Relaxed surfaces of Y2Pt8B (Amm2)

Miller indices refer to the conventional cell with roughly a = 4.3 Å, b = 17.0 Å, c = 5.3 Å. A slab's termination, or an adsorbate's site, needn't be the most stable one. Unless it was free, the lattice is the bulk crystal's, which may come from another functional.

A (151) slab (5 B, 40 Pt and 10 Y atoms), relaxed in r2SCAN with the first 15 atoms held:
55
Lattice="6.799 0 0 3.2507 11.7761 0 0 0 26.3518" pbc="T T F"
Pt 2.286 3.517 11.636
B 5.047 8.842 12.36
Y 4.688 5.714 12.69
Pt 2.038 1.194 12.891
Pt 6.768 3.605 12.946
Pt 4.355 2.505 12.969
Pt 8.275 5.789 12.976
Pt 2.847 8.164 13.043
Pt 4.136 10.587 13.063
Y 7.348 10.873 13.135
Pt 6.634 7.946 13.263
Pt 6.425 1.18 13.991
B 2.387 6.505 14.715
Y 2.028 3.377 15.045
Pt 9.428 10.633 15.246
B 7.029 1.561 8.065
Pt 7.376 5.985 8.197
Pt 5.446 8.198 8.217
Pt 6.278 3.404 8.342
Pt 2.809 7.341 8.251
Y 3.238 10.205 8.34
Pt 6.945 10.343 8.317
Pt 5.095 0.908 8.411
Pt 1.889 0.659 8.607
Y 2.413 3.678 8.715
Pt 4.863 5.751 9.079
B 7.739 11.12 10.037
Y 7.346 8.011 10.373
Pt 4.68 3.498 10.51
Pt 6.962 4.869 10.581
Pt 2.632 5.933 10.568
Pt 4.179 8.071 10.606
Pt 3.548 1.081 10.724
Pt 5.453 10.458 10.683
Y 6.745 1.379 10.87
Pt 9.262 10.194 11.031
Pt 4.114 1.278 15.313
Pt 5.622 3.479 15.33
Pt 5.04 11.774 15.311
Pt 7.021 5.87 15.355
Pt 8.271 8.285 15.412
Pt 4.055 5.717 15.563
Y 4.739 8.589 15.55
Pt 7.172 10.857 16.734
Y 6.309 0.968 17.193
B 5.84 3.932 17.352
Pt 2.42 1.414 17.477
Pt 3.795 3.665 17.479
Y 2.164 6.369 17.645
Pt 7.799 3.64 17.739
Pt 6.811 8.375 17.678
Pt 9.208 9.474 17.68
Pt 5.764 5.911 17.769
Pt 4.758 10.618 17.78
Pt 4.378 8.044 18.482

A (151) slab (5 B, 40 Pt and 10 Y atoms), relaxed in r2SCAN with the first 21 atoms held:
55
Lattice="6.799 0 0 3.2507 11.7761 0 0 0 26.3477" pbc="T T F"
Y 7.938 5.625 11.059
Pt 5.289 1.105 11.26
Pt 0.807 2.416 11.338
Pt 3.219 3.516 11.315
Pt 4.726 5.699 11.345
Pt 6.098 8.075 11.412
Pt 7.387 10.498 11.432
Y 3.799 10.784 11.504
Pt 3.086 7.856 11.632
Pt 2.876 1.09 12.36
B 5.638 6.415 13.084
Y 5.278 3.287 13.414
Pt 5.88 10.544 13.615
Pt 4.946 0.078 13.693
Pt 0.559 1.178 13.67
Pt 2.066 3.362 13.7
Pt 3.438 5.738 13.767
Pt 4.726 8.16 13.787
Y 7.938 8.447 13.859
Pt 7.225 5.519 13.987
Pt 3.467 10.529 14.715
Pt 8.365 6.006 7.97
B 3.978 11.011 8.731
Pt 1.221 3.53 8.88
Pt 5.946 5.911 8.92
Y 3.715 7.83 8.917
Pt 3.553 4.795 8.966
Pt 7.403 8.159 8.996
Pt 6.843 1.083 9.057
Pt 8.847 10.416 9.074
Pt 5.662 10.16 9.292
Y 3.057 1.32 9.403
Pt 5.565 3.426 9.941
B 8.279 8.737 10.765
B 2.923 4.268 15.343
Y 2.755 1.022 15.602
Pt 3.186 8.214 15.969
Pt 5.659 9.33 16.037
Pt 7.977 10.625 16.038
Pt 6.193 1.083 16.074
Pt 7.537 3.485 16.148
Pt 4.548 3.392 16.154
Pt 1.953 5.918 16.169
Y 5.372 6.231 16.253
Pt 7.858 8.526 17.617
B 6.343 2.19 17.845
Y 3.416 10.388 17.851
Pt 1.457 1.333 18.06
Pt 6.295 10.905 18.138
Pt 4.268 1.51 18.167
Y 2.676 4.024 18.332
Pt 7.308 6.088 18.438
Pt 3.156 6.924 18.38
Pt 5.768 4.005 18.472
Pt 5.378 8.246 18.466

A (011) slab (6 B, 48 Pt and 12 Y atoms), relaxed in r2SCAN with the first 26 atoms held:
66
Lattice="8.5055 0 0 0 8.7692 0 0 0 30.4689" pbc="T T F"
Pt 0 3.939 12.706
Pt 4.253 3.939 12.706
Pt 2.126 2.511 13.397
Pt 6.379 2.511 13.397
Pt 2.126 5.261 13.614
Pt 6.379 5.261 13.614
Pt 0 0.875 13.973
Pt 4.253 0.875 13.973
Pt 2.126 7.975 14.446
Pt 6.379 7.975 14.446
Pt 0 6.41 14.705
Pt 4.253 6.41 14.705
B 2.126 1.212 15.035
B 6.379 1.212 15.035
Y 0 3.483 15.62
Y 4.253 3.483 15.62
Pt 2.126 5.853 16.209
Pt 6.379 5.853 16.209
Y 0 8.463 16.822
Y 4.253 8.463 16.822
Pt 2.126 1.827 16.974
Pt 6.379 1.827 16.974
Pt 0 5.544 17.763
Pt 4.253 5.544 17.763
Pt 2.126 4.116 18.454
Pt 6.379 4.116 18.454
Pt 0 2.058 8.155
Pt 2.364 0.733 8.463
Pt 6.141 0.733 8.463
Pt 2.315 3.328 8.689
Pt 6.19 3.328 8.689
Pt 4.253 7.707 9.043
Pt 0 8.196 8.988
Pt 0 4.522 9.332
Pt 1.936 6.366 9.349
Pt 6.569 6.366 9.349
Pt 4.253 4.979 9.378
B 2.066 8.299 10.061
B 6.439 8.299 10.061
Y 4.253 1.869 10.497
Y 0 1.821 10.807
Pt 2.137 4.311 11.122
Pt 6.368 4.311 11.122
Y 0 6.752 11.683
Y 4.253 6.769 11.739
Pt 2.15 0.176 11.97
Pt 6.356 0.176 11.97
Pt 2.091 6.828 18.72
Pt 6.415 6.828 18.72
Pt 4.253 2.447 19.03
Pt 0 2.452 18.961
Pt 2.102 0.719 19.48
Pt 6.404 0.719 19.48
Pt 4.253 7.946 19.701
B 2.165 2.731 19.969
B 6.34 2.731 19.969
Pt 0 7.875 19.964
Y 0 5.081 20.585
Y 4.253 5.172 20.659
Pt 2.183 7.455 21.412
Pt 6.323 7.455 21.412
Y 0 1.312 21.556
Y 4.253 1.111 21.665
Pt 2.156 3.337 21.872
Pt 6.349 3.337 21.872
Pt 4.253 7.197 22.894

A (140) slab (8 B, 64 Pt and 16 Y atoms), relaxed in r2SCAN:
88
Lattice="5.3048 0 0 0 23.8502 0 0 0 27.2233" pbc="T T F"
Pt 2.9 21.11 8.04
Pt 2.959 23.801 8.005
Pt 0.274 9.206 8.189
Pt 2.59 18.583 8.276
Pt 5.255 6.664 8.373
Pt 3.933 16.384 8.977
Pt 1.292 4.457 9.05
Pt 3.877 4.546 9.135
Pt 1.213 16.473 9.085
Pt 0.698 22.111 9.225
Y 5.294 1.126 9.293
Pt 3.358 10.095 9.341
B 4.003 22.277 9.284
Y 2.592 12.97 9.403
Y 5.224 19.262 9.372
Y 2.586 7.269 9.48
B 1.388 10.169 9.548
Pt 2.629 2.254 9.738
Pt 5.258 14.242 9.81
Pt 0.112 11.557 10.34
Pt 2.759 23.423 10.549
Pt 2.846 20.708 10.752
Pt 0.205 8.817 10.87
Pt 2.79 18.025 10.854
Pt 0.152 6.109 10.955
Pt 5.267 3.486 11.137
Pt 2.618 15.385 11.074
Pt 1.275 1.355 11.984
Pt 3.919 13.223 11.959
Y 5.255 16.339 12.014
Pt 3.895 1.468 12.096
Y 2.598 4.376 12.107
Pt 1.252 13.347 12.065
Y 5.274 22.114 12.073
Y 2.649 10.171 12.194
Pt 0.7 19.234 12.188
B 3.948 19.252 12.168
B 1.305 7.299 12.286
Pt 3.36 7.271 12.299
Pt 5.294 11.222 13.063
Pt 2.623 23.169 13.111
Pt 2.801 20.515 13.447
Pt 0.161 8.575 13.535
Pt 2.899 17.792 13.559
Pt 0.247 5.85 13.665
Pt 2.814 15.067 13.688
Pt 0.149 3.128 13.776
Pt 5.276 0.473 14.112
Pt 2.642 12.42 14.16
B 3.957 16.343 14.937
Pt 0.708 16.371 14.924
Pt 3.352 4.408 15.036
Y 5.302 13.472 15.029
B 1.296 4.39 15.055
Y 5.251 19.266 15.116
Pt 1.243 22.174 15.128
Y 2.621 1.528 15.15
Y 2.602 7.303 15.21
Pt 3.905 10.296 15.158
Pt 3.928 22.287 15.239
Pt 1.267 10.419 15.264
Pt 5.271 8.257 16.149
Pt 2.614 20.156 16.086
Pt 2.804 17.533 16.268
Pt 0.138 5.617 16.369
Pt 2.857 14.825 16.353
Pt 0.194 2.934 16.471
Pt 0.106 0.219 16.674
Pt 2.764 12.085 16.883
Pt 2.605 9.4 17.414
Pt 5.282 21.388 17.485
B 4.041 13.473 17.675
Y 5.238 16.373 17.743
Y 5.244 10.673 17.82
B 1.351 1.366 17.94
Y 2.571 4.38 17.851
Pt 0.706 13.547 17.882
Y 2.642 22.516 17.93
Pt 3.35 1.531 17.999
Pt 3.865 7.169 18.139
Pt 1.224 19.096 18.088
Pt 1.281 7.259 18.247
Pt 3.945 19.185 18.173
Pt 5.242 5.059 18.947
Pt 2.602 16.978 18.85
Pt 2.926 14.437 19.035
Pt 0.248 2.532 19.184
Pt 0.306 23.692 19.218

A (160) slab (10 B, 80 Pt and 20 Y atoms), relaxed in r2SCAN:
110
Lattice="5.3048 0 0 0 30.505 0 0 0 26.9528" pbc="T T F"
Pt 0.5 1.428 7.935
B 3.865 1.439 8.099
Y 5.24 4.252 8.399
Y 2.507 19.823 8.449
Pt 5.246 10.062 8.457
Pt 2.615 25.314 8.516
Pt 1.265 7.742 8.658
Pt 0.266 12.597 8.729
Pt 3.959 23.023 8.73
Pt 3.85 7.841 8.804
Pt 2.988 27.867 8.792
Pt 2.669 0.004 8.885
Pt 2.632 2.773 8.941
Pt 1.254 23.013 8.853
Pt 0.307 17.948 9.009
Pt 2.616 5.498 9.052
Pt 0.294 15.315 9.121
Pt 5.204 20.726 9.069
Y 2.563 10.506 9.645
Y 5.261 25.628 9.737
Pt 3.353 13.348 10.014
B 1.381 13.647 10.048
Pt 0.744 28.43 10.121
B 4.077 28.384 10.393
Pt 5.242 6.31 10.5
Y 2.721 16.206 10.534
Y 5.238 0.778 10.613
Pt 2.701 21.58 10.629
Pt 3.882 19.157 10.848
Pt 0.161 8.939 10.85
Pt 2.784 24.189 10.917
Pt 3.942 4.044 11.011
Pt 1.319 4.073 10.965
Pt 1.2 19.43 11.119
Pt 0.156 11.596 11.268
Pt 2.872 26.829 11.366
Pt 2.585 1.788 11.542
Pt 0.077 17.029 11.534
Pt 2.821 29.592 11.515
Y 2.59 7.091 11.63
Pt 0.086 14.288 11.58
Y 0.014 22.25 11.762
B 1.324 9.883 12.37
Pt 3.381 9.908 12.372
Pt 0.694 25.06 12.493
B 3.943 25.083 12.468
Y 2.611 12.799 12.824
Pt 0.039 2.772 12.903
Pt 2.62 18.029 12.892
Pt 0.137 5.453 13.003
Y 0.042 27.963 12.954
Pt 2.873 20.652 13.085
Pt 1.242 0.416 13.408
Pt 0.237 8.164 13.446
Pt 3.894 0.607 13.545
Pt 1.403 15.714 13.47
Pt 4.056 15.815 13.483
Pt 2.89 23.365 13.507
Pt 0.22 10.876 13.867
Pt 2.789 26.075 13.949
Y 2.695 3.565 13.999
Pt 2.691 28.756 14.05
Pt 5.273 13.499 14.06
Y 5.263 18.729 14.129
B 1.291 6.445 14.484
Pt 3.346 6.468 14.46
Pt 0.728 21.62 14.58
B 3.977 21.645 14.583
Y 2.667 9.278 15.191
Y 5.242 24.437 15.323
Pt 0.168 1.937 15.438
Pt 2.729 14.499 15.419
Pt 2.739 17.24 15.373
Pt 5.238 29.74 15.411
Pt 0.219 4.699 15.587
Pt 2.808 19.933 15.685
Pt 3.853 12.098 15.834
Pt 1.289 27.484 15.941
Pt 0.131 7.339 16.036
Pt 3.971 27.455 15.988
Pt 1.229 12.371 16.104
Pt 2.813 22.589 16.103
Y 2.586 0.246 16.34
Pt 0.048 9.948 16.323
Y 0.069 15.322 16.419
Pt 2.589 25.218 16.453
B 1.424 3.144 16.56
Pt 3.396 3.098 16.832
B 4.033 17.881 16.904
Pt 0.7 18.181 16.939
Y 2.608 5.9 17.215
Y 5.215 21.022 17.308
Pt 2.946 16.213 17.832
Pt 2.552 10.802 17.884
Pt 2.959 13.581 17.944
Pt 5.268 26.03 17.901
Pt 5.285 28.755 18.012
Pt 0.017 1.019 18.068
Pt 3.907 8.515 18.099
Pt 1.197 23.687 18.149
Pt 0.336 3.661 18.161
Pt 1.306 8.506 18.223
Pt 2.918 18.932 18.224
Pt 3.918 23.786 18.295
Pt 5.267 6.214 18.436
Y 5.159 11.705 18.504
Pt 2.593 21.466 18.496
Y 2.588 27.276 18.554
B 1.212 30.089 18.854
Pt 3.152 30.1 19.017

A (131) slab (4 B, 32 Pt and 8 Y atoms), relaxed in r2SCAN with the first 18 atoms held:
44
Lattice="6.799 0 0 0.5906 9.7281 0 0 0 26.4622" pbc="T T F"
Pt 2.066 4.825 11.245
Y 5.278 5.12 11.246
Pt 0.807 7.348 11.572
Pt 0.778 2.47 11.812
Y 2.618 0.007 12.063
Pt 4.565 2.311 12.079
Pt 6.205 0.148 12.322
Pt 5.289 7.751 12.822
Pt 2.876 6.689 13.11
Pt 0.559 5.398 13.352
B 0.317 1.264 13.836
Pt 6.205 3.127 14.096
Y 2.618 3.423 14.097
Pt 4.946 5.651 14.423
Pt 4.917 0.772 14.663
Pt 1.905 0.613 14.93
Y 0.549 8.037 14.914
Pt 4.136 8.179 15.173
Pt 6.106 8.761 7.737
Pt 4.811 6.464 8.433
B 5.498 4.579 8.518
Pt 3.596 9.158 8.694
Y 1.001 6.67 8.752
Pt 3.554 4.102 8.996
Pt 0.375 3.865 9.285
Y 5.205 1.588 9.382
Pt 2.171 1.826 9.459
Pt 1.227 9.464 9.857
Pt 5.563 8.41 10.27
Pt 3.213 7.152 10.482
B 3.001 2.97 10.961
Pt 2.601 6.027 15.665
Pt 7.048 4.827 15.965
Pt 4.609 3.637 16.186
Y 6.865 1.903 16.923
B 4.069 9.339 16.912
Pt 3.208 1.596 17.088
Pt 6.071 8.938 17.218
Pt 2.069 9.055 17.359
Y 4.754 6.229 17.52
Pt 2.312 4.208 17.577
Pt 0.866 6.769 17.697
Pt 6.679 4.36 18.547
Pt 4.414 3.246 18.818
